Relaxed structures: Fe(110) on Ga2O3(01−12) (corundum structure)

The metal film is strained to fit the substrate, and the learned potential PET-MAD placed it. DFT then relaxed the substrate's upper half and the film's two nearest planes, with the rest of the film rigid.

The interface (36 Fe, 24 Ga and 36 O atoms), relaxed in r2SCAN+rVV10:
96
Lattice="4.9745 5.311 0 -4.9745 5.311 0 0 0 27.9344" pbc="T T F"
O 0.739 1.563 5.5
O -3.229 4.218 5.5
O 1.745 4.218 5.5
O 0.739 6.874 5.5
Ga 0.163 3.334 5.913
Ga -2.653 5.989 5.912
Ga 2.321 5.989 5.912
Ga 0.163 8.645 5.913
O -1.526 2.147 6.481
O -0.965 4.802 6.48
O 4.01 4.802 6.48
O -1.526 7.458 6.481
Ga -0.039 0.983 7.292
Ga -2.451 3.638 7.292
Ga 2.523 3.638 7.292
Ga -0.039 6.294 7.292
O 0.774 2.899 7.727
O -3.264 5.555 7.727
O 1.711 5.555 7.727
O 0.774 8.21 7.727
O -0.767 1.14 9.079
O -1.721 3.795 9.079
O 3.253 3.795 9.079
O -0.768 6.451 9.079
Ga 0.002 3.031 9.455
Ga -2.491 5.686 9.455
Ga 2.483 5.686 9.455
Ga 0.002 8.342 9.455
O 1.511 1.841 10.206
O -3.998 4.496 10.206
O 0.977 4.496 10.206
O 1.511 7.152 10.206
Ga -2.485 3.307 10.946
Ga -0.003 0.649 10.961
Ga 2.487 3.307 10.971
Ga -0.003 5.96 10.952
O -0.754 2.543 11.287
O -1.73 5.203 11.293
O 3.237 5.195 11.309
O -0.76 7.856 11.297
O 0.745 0.842 12.746
O -3.216 3.469 12.695
O 0.739 6.106 12.71
O 1.733 3.454 12.777
Ga 0 2.704 13.041
Ga -2.498 5.345 13.049
Ga 0.059 7.977 13.038
Ga 2.437 5.373 13.06
O -0.956 4.144 13.83
O -1.502 6.799 13.814
O 3.485 6.818 13.811
O -0.979 9.452 13.782
Ga -0.059 0.296 14.582
Ga 2.584 3.01 14.603
Ga -2.428 3.016 14.657
Ga -0.088 5.663 14.741
O -3.267 4.885 14.851
O 0.79 7.558 14.853
O 1.753 4.931 15.007
O 0.802 2.228 15.171
Fe 2.429 5.935 16.714
Fe 1.206 3.627 16.766
Fe -3.075 4.77 16.772
Fe 0.619 7.619 16.775
Fe 0.152 1.243 16.869
Fe -2.048 7.139 16.909
Fe -0.944 9.468 16.882
Fe -1.44 3.033 16.991
Fe -0.498 5.337 17.138
Fe 0.435 9.772 18.847
Fe -0.096 3.282 18.914
Fe 2.636 3.857 18.852
Fe 1.027 5.65 18.884
Fe 3.736 6.219 18.857
Fe -3.443 6.817 18.881
Fe -0.67 7.405 18.907
Fe 2.065 7.986 18.862
Fe -1.825 5.024 18.959
Fe 0.151 1.206 20.902
Fe -1.507 2.976 20.902
Fe 1.256 3.566 20.902
Fe -3.165 4.746 20.902
Fe -0.402 5.336 20.902
Fe 2.362 5.927 20.902
Fe -2.06 7.107 20.902
Fe 0.704 7.697 20.902
Fe -0.954 9.467 20.902
Fe -0.125 3.271 22.921
Fe 2.638 3.861 22.921
Fe -1.783 5.041 22.921
Fe 0.98 5.631 22.921
Fe 3.744 6.222 22.921
Fe -3.442 6.812 22.921
Fe -0.678 7.402 22.921
Fe 2.086 7.992 22.921
Fe 0.427 9.762 22.921

The substrate's slab alone (24 Ga and 36 O atoms), relaxed in r2SCAN+rVV10:
60
Lattice="4.9745 5.311 0 -4.9745 5.311 0 0 0 27.9344" pbc="T T F"
O 0.739 1.563 5.5
O -3.229 4.218 5.5
O 1.745 4.218 5.5
O 0.739 6.874 5.5
Ga 0.163 3.334 5.913
Ga -2.653 5.989 5.912
Ga 2.321 5.989 5.912
Ga 0.163 8.645 5.913
O -1.526 2.147 6.481
O -0.965 4.802 6.48
O 4.01 4.802 6.48
O -1.526 7.458 6.481
Ga -0.039 0.983 7.292
Ga -2.451 3.638 7.292
Ga 2.523 3.638 7.292
Ga -0.039 6.294 7.292
O 0.774 2.899 7.727
O -3.264 5.555 7.727
O 1.711 5.555 7.727
O 0.774 8.21 7.727
O -0.767 1.14 9.079
O -1.721 3.795 9.079
O 3.253 3.795 9.079
O -0.768 6.451 9.079
Ga 0.002 3.031 9.455
Ga -2.491 5.686 9.455
Ga 2.483 5.686 9.455
Ga 0.002 8.342 9.455
O 1.511 1.841 10.206
O -3.998 4.496 10.206
O 0.977 4.496 10.206
O 1.511 7.152 10.206
Ga 0.002 0.653 10.953
Ga -2.492 3.308 10.954
Ga 2.483 3.308 10.954
Ga 0.002 5.964 10.953
O -0.768 2.545 11.328
O -1.721 5.2 11.328
O 3.253 5.2 11.328
O -0.768 7.856 11.328
O 1.711 3.44 12.68
O -4.202 6.096 12.68
O 0.773 6.096 12.68
O 1.711 8.751 12.68
Ga -0.039 2.702 13.114
Ga -2.452 5.358 13.114
Ga 2.522 5.358 13.114
Ga -0.039 8.013 13.114
O -0.966 4.193 13.926
O -1.526 6.849 13.925
O 3.448 6.849 13.925
O -0.966 9.504 13.926
Ga 0.162 0.351 14.493
Ga -2.653 3.007 14.493
Ga 2.321 3.007 14.493
Ga 0.162 5.662 14.493
O 0.737 2.124 14.905
O -3.229 4.779 14.905
O 1.745 4.779 14.905
O 0.737 7.435 14.905

The strained film alone (36 Fe atoms), relaxed in r2SCAN+rVV10:
36
Lattice="4.9745 5.311 0 -4.9745 5.311 0 0 0 27.9344" pbc="T T F"
Fe 0.658 1.293 17.163
Fe -1 3.064 17.163
Fe 1.763 3.654 17.163
Fe -2.659 4.834 17.163
Fe 0.105 5.424 17.163
Fe 2.869 6.014 17.163
Fe -1.553 7.194 17.163
Fe 1.21 7.784 17.163
Fe -0.448 9.555 17.163
Fe -0.723 1.011 19.148
Fe -2.381 2.781 19.148
Fe 0.382 3.371 19.148
Fe 3.146 3.961 19.148
Fe -4.04 4.551 19.148
Fe -1.276 5.141 19.148
Fe 1.488 5.731 19.148
Fe -2.934 6.912 19.148
Fe -0.171 7.502 19.148
Fe 0.661 1.296 21.169
Fe -0.997 3.066 21.169
Fe 1.766 3.656 21.169
Fe -2.655 4.837 21.169
Fe 0.108 5.427 21.169
Fe 2.872 6.017 21.169
Fe -1.55 7.197 21.169
Fe 1.214 7.787 21.169
Fe -0.444 9.558 21.169
Fe -0.721 1.001 23.187
Fe -2.379 2.771 23.187
Fe 0.384 3.361 23.187
Fe 3.148 3.952 23.187
Fe -4.037 4.542 23.187
Fe -1.274 5.132 23.187
Fe 1.49 5.722 23.187
Fe -2.932 6.902 23.187
Fe -0.168 7.492 23.187
